Relaxed structures from a DFT study of these cases:
- pseudomorphic V on Au(110)
- V (Im-3m)

They can include metastable forms and reference structures, such as a clean host or a free molecule. Learned potentials proposed many of the starting structures, and made any amorphous part.

Whole layers (Au11V, net moment 3 μB), relaxed in r2SCAN+rVV10 with the first 3 atoms held:
12
Lattice="2.8996 0 0 0 4.1007 0 0 0 36.5" pbc="T T F"
Au 0 0 2
Au 1.45 2.05 3.45
Au 0 0 4.9
Au 1.45 2.05 6.35
Au 0 0 7.811
Au 1.45 2.05 9.252
Au 0 0 10.717
Au 1.45 2.05 12.16
Au 0 0 13.632
Au 1.45 2.05 15.077
Au 0 0 16.724
V 1.45 2.05 17.765

Whole layers (Au11V, net moment 2.7 μB), relaxed in PBEsol with the first 3 atoms held:
12
Lattice="2.8872 0 0 0 4.0832 0 0 0 36.3441" pbc="T T F"
Au 0 0 1.992
Au 1.444 2.042 3.435
Au 0 0 4.879
Au 1.444 2.042 6.32
Au 0 0 7.775
Au 1.444 2.042 9.209
Au 0 0 10.669
Au 1.444 2.042 12.099
Au 0 0 13.572
Au 1.444 2.042 14.986
Au 0 0 16.676
V 1.444 2.042 17.625

Whole layers (Au11V, net moment 2.8 μB), relaxed in rev-vdW-DF2 with the first 3 atoms held:
12
Lattice="2.9225 0 0 0 4.133 0 0 0 36.7876" pbc="T T F"
Au 0 0 2.016
Au 1.461 2.067 3.477
Au 0 0 4.938
Au 1.461 2.067 6.399
Au 0 0 7.871
Au 1.461 2.067 9.324
Au 0 0 10.802
Au 1.461 2.067 12.251
Au 0 0 13.743
Au 1.461 2.067 15.175
Au 0 0 16.909
V 1.461 2.067 17.846

Whole layers (Au11V, net moment 3 μB), relaxed in RPBE with the first 3 atoms held:
12
Lattice="2.9686 0 0 0 4.1982 0 0 0 37.368" pbc="T T F"
Au 0 0 2.048
Au 1.484 2.099 3.532
Au 0 0 5.016
Au 1.484 2.099 6.502
Au 0 0 7.996
Au 1.484 2.099 9.474
Au 0 0 10.973
Au 1.484 2.099 12.451
Au 0 0 13.96
Au 1.484 2.099 15.422
Au 0 0 17.219
V 1.484 2.099 18.139

Whole layers (Au11V, net moment 2.9 μB), relaxed in RPBE with the first 3 atoms held:
12
Lattice="2.9686 0 0 0 4.1982 0 0 0 37.368" pbc="T T F"
Au 0 0 2.048
Au 1.484 2.099 3.532
Au 0 0 5.016
Au 1.482 2.099 6.504
Au 2.963 0 7.994
Au 1.477 2.099 9.478
Au 2.958 4.198 10.963
Au 1.471 2.098 12.461
Au 2.953 4.197 13.943
Au 1.467 2.098 15.436
Au 1.464 4.197 17.349
V 2.949 2.098 18.023

Whole layers (Au11V2, net moment 0.5 μB), relaxed in PBEsol with the first 3 atoms held:
13
Lattice="2.8872 0 0 0 4.0832 0 0 0 36.3441" pbc="T T F"
Au 0 0 1.992
Au 1.444 2.042 3.435
Au 0 0 4.879
Au 1.443 2.041 6.319
Au 2.887 4.082 7.773
Au 1.442 2.04 9.207
Au 2.886 4.081 10.665
Au 1.441 2.039 12.102
Au 2.884 4.08 13.555
Au 1.44 2.038 15.017
Au 2.883 4.079 16.462
V 1.439 2.037 17.852
V 2.883 4.078 19.03

Whole layers (Au11V2), relaxed in PBEsol with the first 3 atoms held:
13
Lattice="2.8872 0 0 0 4.0832 0 0 0 36.3441" pbc="T T F"
Au 0 0 1.992
Au 1.444 2.042 3.435
Au 0 0 4.879
Au 1.444 2.042 6.318
Au 0.002 0.001 7.769
Au 1.446 2.042 9.203
Au 0.003 0.001 10.658
Au 1.446 2.043 12.092
Au 0.002 0.003 13.552
Au 1.44 2.039 14.992
Au 2.865 4.052 16.495
V 1.247 2.047 17.813
V 1.977 0.786 18.862

Whole layers (Au11V2, net moment 0.5 μB), relaxed in rev-vdW-DF2 with the first 3 atoms held:
13
Lattice="2.9225 0 0 0 4.133 0 0 0 36.7876" pbc="T T F"
Au 0 0 2.016
Au 1.461 2.067 3.477
Au 0 0 4.938
Au 1.46 2.066 6.399
Au 2.921 0 7.871
Au 1.458 2.066 9.323
Au 2.918 4.132 10.798
Au 1.456 2.066 12.253
Au 2.915 4.132 13.725
Au 1.452 2.065 15.206
Au 2.912 4.132 16.675
V 1.451 2.066 18.062
V 2.911 4.131 19.273

Whole layers (Au11V2), relaxed in rev-vdW-DF2 with the first 3 atoms held:
13
Lattice="2.9225 0 0 0 4.133 0 0 0 36.7876" pbc="T T F"
Au 0 0 2.016
Au 1.461 2.067 3.477
Au 0 0 4.938
Au 1.46 2.066 6.398
Au 2.919 4.132 7.866
Au 1.456 2.064 9.319
Au 2.916 4.129 10.792
Au 1.454 2.062 12.245
Au 2.914 4.128 13.724
Au 1.457 2.052 15.181
Au 0.015 4.084 16.716
V 1.637 2.055 18.017
V 0.895 0.811 19.098

Whole layers (Au11V2, net moment 0.5 μB), relaxed in RPBE with the first 3 atoms held:
13
Lattice="2.9686 0 0 0 4.1982 0 0 0 37.368" pbc="T T F"
Au 0 0 2.048
Au 1.484 2.099 3.532
Au 0 0 5.016
Au 1.484 2.098 6.502
Au 0 4.196 7.997
Au 1.484 2.096 9.473
Au 0 4.194 10.973
Au 1.484 2.094 12.449
Au 0 4.192 13.95
Au 1.484 2.091 15.448
Au 0 4.19 16.962
V 1.484 2.09 18.336
V 0 4.188 19.615

Whole layers (Au11V2), relaxed in r2SCAN+rVV10 with the first 3 atoms held:
13
Lattice="2.8996 0 0 0 4.1007 0 0 0 36.5" pbc="T T F"
Au 0 0 2
Au 1.45 2.05 3.45
Au 0 0 4.9
Au 1.451 2.05 6.349
Au 0.003 0 7.806
Au 1.454 2.049 9.248
Au 0.005 4.099 10.709
Au 1.456 2.049 12.151
Au 0.006 0 13.618
Au 1.449 2.042 15.067
Au 2.872 4.061 16.584
V 1.244 2.053 17.897
V 1.962 0.808 18.95

Whole layers (Au11V2), relaxed in r2SCAN+rVV10 with the first 3 atoms held:
13
Lattice="2.8996 0 0 0 4.1007 0 0 0 36.5" pbc="T T F"
Au 0 0 2
Au 1.45 2.05 3.45
Au 0 0 4.9
Au 1.449 2.05 6.349
Au 2.897 4.1 7.806
Au 1.446 2.049 9.248
Au 2.895 4.098 10.709
Au 1.445 2.048 12.151
Au 2.895 4.099 13.618
Au 1.452 2.041 15.067
Au 0.029 4.059 16.584
V 1.657 2.051 17.897
V 0.938 0.807 18.95

Whole layers (Au11V2, net moment 0.8 μB), relaxed in r2SCAN+rVV10 with the first 3 atoms held:
13
Lattice="2.8996 0 0 0 4.1007 0 0 0 36.5" pbc="T T F"
Au 0 0 2
Au 1.45 2.05 3.45
Au 0 0 4.9
Au 1.45 2.05 6.351
Au 0 0 7.814
Au 1.45 2.05 9.255
Au 0 0 10.722
Au 1.45 2.05 12.162
Au 0 0 13.633
Au 1.45 2.05 15.085
Au 0 0 16.591
V 1.45 2.05 17.878
V 0 0 19.262

Whole layers (Au11V2, net moment 1.2 μB), relaxed in r2SCAN+rVV10 with the first 3 atoms held:
13
Lattice="2.8996 0 0 0 4.1007 0 0 0 36.5" pbc="T T F"
Au 0 0 2
Au 1.45 2.05 3.45
Au 0 0 4.9
Au 1.45 2.05 6.35
Au 0 0 7.813
Au 1.45 2.05 9.252
Au 0 0 10.722
Au 1.45 2.05 12.157
Au 0 0 13.641
Au 1.45 2.05 15.073
Au 0 0 16.689
V 1.45 2.05 17.748
V 1.45 0 19.18

Whole layers (Au11V2, net moment 0.1 μB), relaxed in r2SCAN+rVV10 with the first 3 atoms held:
13
Lattice="2.8996 0 0 0 4.1007 0 0 0 36.5" pbc="T T F"
Au 0 0 2
Au 1.45 2.05 3.45
Au 0 0 4.9
Au 1.45 2.05 6.348
Au 0 0 7.811
Au 1.45 2.05 9.252
Au 0 0 10.714
Au 1.45 2.05 12.167
Au 0 0 13.605
Au 1.45 2.05 15.117
Au 0 0 16.486
V 0 2.05 18.057
V 1.45 0 18.942

Whole layers (Au11V2, net moment 1.2 μB), relaxed in r2SCAN+rVV10 with the first 3 atoms held:
13
Lattice="2.8996 0 0 0 4.1007 0 0 0 36.5" pbc="T T F"
Au 0 0 2
Au 1.45 2.05 3.45
Au 0 0 4.9
Au 1.45 2.05 6.35
Au 0 0 7.813
Au 1.45 2.05 9.255
Au 0 0 10.718
Au 1.45 2.05 12.173
Au 0 0 13.609
Au 1.45 2.05 15.134
Au 0 0 16.481
V 0 2.05 17.959
V 0 0 19.357

Whole layers (Au11V3), relaxed in PBEsol with the first 3 atoms held:
14
Lattice="2.8872 0 0 0 4.0832 0 0 0 36.3441" pbc="T T F"
Au 0 0 1.992
Au 1.444 2.042 3.435
Au 0 0 4.879
Au 1.445 2.042 6.318
Au 0.002 0 7.77
Au 1.446 2.041 9.205
Au 0.002 0 10.66
Au 1.446 2.041 12.097
Au 0 4.083 13.551
Au 1.433 2.041 15
Au 2.82 4.082 16.484
V 1.111 2.041 17.821
V 1.893 4.082 18.94
V 0.094 2.04 19.826

Whole layers (Au11V3), relaxed in rev-vdW-DF2 with the first 3 atoms held:
14
Lattice="2.9225 0 0 0 4.133 0 0 0 36.7876" pbc="T T F"
Au 0 0 2.016
Au 1.461 2.067 3.477
Au 0 0 4.938
Au 1.46 2.067 6.398
Au 2.919 0 7.867
Au 1.455 2.067 9.321
Au 2.914 0 10.794
Au 1.45 2.067 12.249
Au 2.907 0 13.722
Au 1.433 2.067 15.191
Au 2.832 0 16.697
V 1.087 2.067 18.041
V 1.876 0 19.16
V 0.061 2.066 20.036

Whole layers (Au11V3, net moment 0.6 μB), relaxed in RPBE with the first 3 atoms held:
14
Lattice="2.9686 0 0 0 4.1982 0 0 0 37.368" pbc="T T F"
Au 0 0 2.048
Au 1.484 2.099 3.532
Au 0 0 5.016
Au 1.482 2.098 6.501
Au 2.964 4.197 7.992
Au 1.477 2.097 9.47
Au 2.958 4.195 10.965
Au 1.47 2.095 12.445
Au 2.952 4.193 13.941
Au 1.455 2.094 15.439
Au 2.863 4.192 16.974
V 1.106 2.093 18.321
V 1.893 4.192 19.466
V 0.029 2.093 20.388

Whole layers (Au11V3), relaxed in r2SCAN+rVV10 with the first 3 atoms held:
14
Lattice="2.8996 0 0 0 4.1007 0 0 0 36.5" pbc="T T F"
Au 0 0 2
Au 1.45 2.05 3.45
Au 0 0 4.9
Au 1.45 2.05 6.348
Au 0.001 0 7.807
Au 1.452 2.051 9.248
Au 0.002 0.001 10.71
Au 1.452 2.051 12.153
Au 0.001 0.001 13.616
Au 1.436 2.051 15.075
Au 2.825 0.001 16.569
V 1.167 2.051 17.89
V 1.947 0.001 19.053
V 0.141 2.051 20.061

Whole layers (Au11V3, net moment 1 μB), relaxed in r2SCAN+rVV10 with the first 3 atoms held:
14
Lattice="2.8996 0 0 0 4.1007 0 0 0 36.5" pbc="T T F"
Au 0 0 2
Au 1.45 2.05 3.45
Au 0 0 4.9
Au 1.45 2.049 6.349
Au 0 4.098 7.808
Au 1.45 2.046 9.25
Au 0 4.095 10.713
Au 1.45 2.042 12.153
Au 0 4.09 13.621
Au 1.45 2.038 15.072
Au 0 4.088 16.567
V 1.45 2.037 17.882
V 0 4.086 19.205
V 0 2.036 20.002

Whole layers (Au11V3, net moment 1 μB), relaxed in r2SCAN+rVV10 with the first 3 atoms held:
14
Lattice="2.8996 0 0 0 4.1007 0 0 0 36.5" pbc="T T F"
Au 0 0 2
Au 1.45 2.05 3.45
Au 0 0 4.9
Au 1.45 2.05 6.349
Au 0 0 7.81
Au 1.45 2.05 9.251
Au 0 4.1 10.718
Au 1.45 2.049 12.154
Au 0 4.098 13.636
Au 1.45 2.045 15.069
Au 0 4.094 16.639
V 1.45 2.042 17.836
V 1.45 4.092 19.115
V 0 2.041 19.986

Whole layers (Au11V3, net moment 0.7 μB), relaxed in r2SCAN+rVV10 with the first 3 atoms held:
14
Lattice="2.8996 0 0 0 4.1007 0 0 0 36.5" pbc="T T F"
Au 0 0 2
Au 1.45 2.05 3.45
Au 0 0 4.9
Au 1.45 2.051 6.349
Au 0 0.003 7.81
Au 1.45 2.054 9.25
Au 0 0.006 10.716
Au 1.45 2.058 12.154
Au 0 0.01 13.634
Au 1.45 2.062 15.064
Au 0 0.012 16.641
V 1.45 2.063 17.8
V 1.45 0.014 19.049
V 1.45 2.064 20.361

Whole layers (Au11V3, net moment 1 μB), relaxed in r2SCAN+rVV10 with the first 3 atoms held:
14
Lattice="2.8996 0 0 0 4.1007 0 0 0 36.5" pbc="T T F"
Au 0 0 2
Au 1.45 2.05 3.45
Au 0 0 4.9
Au 1.45 2.05 6.348
Au 0 4.099 7.806
Au 1.45 2.047 9.248
Au 0 4.095 10.709
Au 1.45 2.043 12.153
Au 0 4.09 13.605
Au 1.45 2.037 15.087
Au 0 4.087 16.487
V 0 2.037 18.172
V 1.45 4.088 18.843
V 1.45 2.037 20.156

Whole layers (Au11V3, net moment 2.3 μB), relaxed in r2SCAN+rVV10 with the first 3 atoms held:
14
Lattice="2.8996 0 0 0 4.1007 0 0 0 36.5" pbc="T T F"
Au 0 0 2
Au 1.45 2.05 3.45
Au 0 0 4.9
Au 1.45 2.05 6.348
Au 0 4.099 7.813
Au 1.45 2.048 9.253
Au 0 4.097 10.718
Au 1.45 2.045 12.167
Au 0 4.095 13.612
Au 1.45 2.043 15.121
Au 0 4.093 16.491
V 0 2.043 17.988
V 1.45 4.093 19.05
V 0 2.043 20.278

Whole layers (Au11V3, net moment 1.1 μB), relaxed in r2SCAN+rVV10 with the first 3 atoms held:
14
Lattice="2.8996 0 0 0 4.1007 0 0 0 36.5" pbc="T T F"
Au 0 0 2
Au 1.45 2.05 3.45
Au 0 0 4.9
Au 1.45 2.051 6.348
Au 0 0.001 7.81
Au 1.45 2.051 9.249
Au 0 0.002 10.715
Au 1.45 2.052 12.16
Au 0 0.002 13.608
Au 1.45 2.052 15.108
Au 0 0.002 16.49
V 0 2.053 18.033
V 0 0.002 19.331
V 1.45 2.053 20.091

Whole layers (Au11V3, net moment 3 μB), relaxed in r2SCAN+rVV10 with the first 3 atoms held:
14
Lattice="2.8996 0 0 0 4.1007 0 0 0 36.5" pbc="T T F"
Au 0 0 2
Au 1.45 2.05 3.45
Au 0 0 4.9
Au 1.45 2.05 6.348
Au 0 4.099 7.813
Au 1.45 2.047 9.255
Au 0 4.096 10.716
Au 1.45 2.044 12.174
Au 0 4.093 13.605
Au 1.45 2.041 15.139
Au 0 4.091 16.469
V 0 2.04 17.995
V 0 4.09 19.323
V 0 2.039 20.628

Whole layers (Au11V3), relaxed in r2SCAN+rVV10 with the first 3 atoms held:
14
Lattice="2.8996 0 0 0 4.1007 0 0 0 36.5" pbc="T T F"
Au 0 0 2
Au 1.45 2.05 3.45
Au 0 0 4.9
Au 1.451 2.051 6.348
Au 0.003 0.001 7.807
Au 1.454 2.051 9.249
Au 0.007 0.001 10.711
Au 1.459 2.052 12.154
Au 0.013 0.002 13.618
Au 1.479 2.053 15.077
Au 0.091 0.003 16.571
V 1.75 2.053 17.893
V 0.968 0.003 19.055
V 2.773 2.053 20.063

Whole layers (Au11V, net moment 3.1 μB), relaxed in r2SCAN+rVV10 with the first 3 atoms held:
12
Lattice="2.8996 0 0 0 4.1007 0 0 0 36.5" pbc="T T F"
Au 0 0 2
Au 1.45 2.05 3.45
Au 0 0 4.9
Au 1.45 2.05 6.348
Au 0 0 7.809
Au 1.45 2.05 9.247
Au 0 0 10.719
Au 1.45 2.05 12.145
Au 0 0 13.645
Au 1.45 2.05 15.063
V 0 0 16.525
Au 1.45 2.05 17.86

Whole layers (Au11V, net moment 2.6 μB), relaxed in PBEsol with the first 3 atoms held:
12
Lattice="2.8872 0 0 0 4.0832 0 0 0 36.3441" pbc="T T F"
Au 0 0 1.992
Au 1.444 2.042 3.435
Au 0 0 4.879
Au 1.444 2.042 6.317
Au 0 0 7.767
Au 1.444 2.042 9.2
Au 0 0 10.658
Au 1.444 2.042 12.079
Au 0 0 13.571
Au 1.444 2.042 14.964
V 0 0 16.402
Au 1.444 2.042 17.715

Whole layers (Au11V, net moment 2.8 μB), relaxed in rev-vdW-DF2 with the first 3 atoms held:
12
Lattice="2.9225 0 0 0 4.133 0 0 0 36.7876" pbc="T T F"
Au 0 0 2.016
Au 1.461 2.067 3.477
Au 0 0 4.938
Au 1.461 2.067 6.396
Au 0 0 7.865
Au 1.461 2.067 9.316
Au 0 0 10.794
Au 1.461 2.067 12.231
Au 0 0 13.742
Au 1.461 2.067 15.161
V 0 0 16.604
Au 1.461 2.067 17.951

Whole layers (Au11V, net moment 3.1 μB), relaxed in RPBE with the first 3 atoms held:
12
Lattice="2.9686 0 0 0 4.1982 0 0 0 37.368" pbc="T T F"
Au 0 0 2.048
Au 1.484 2.099 3.532
Au 0 0 5.016
Au 1.484 2.099 6.499
Au 0 0 7.994
Au 1.484 2.099 9.466
Au 0 0 10.973
Au 1.484 2.099 12.431
Au 0 0 13.971
Au 1.484 2.099 15.415
V 0 0 16.884
Au 1.484 2.099 18.259
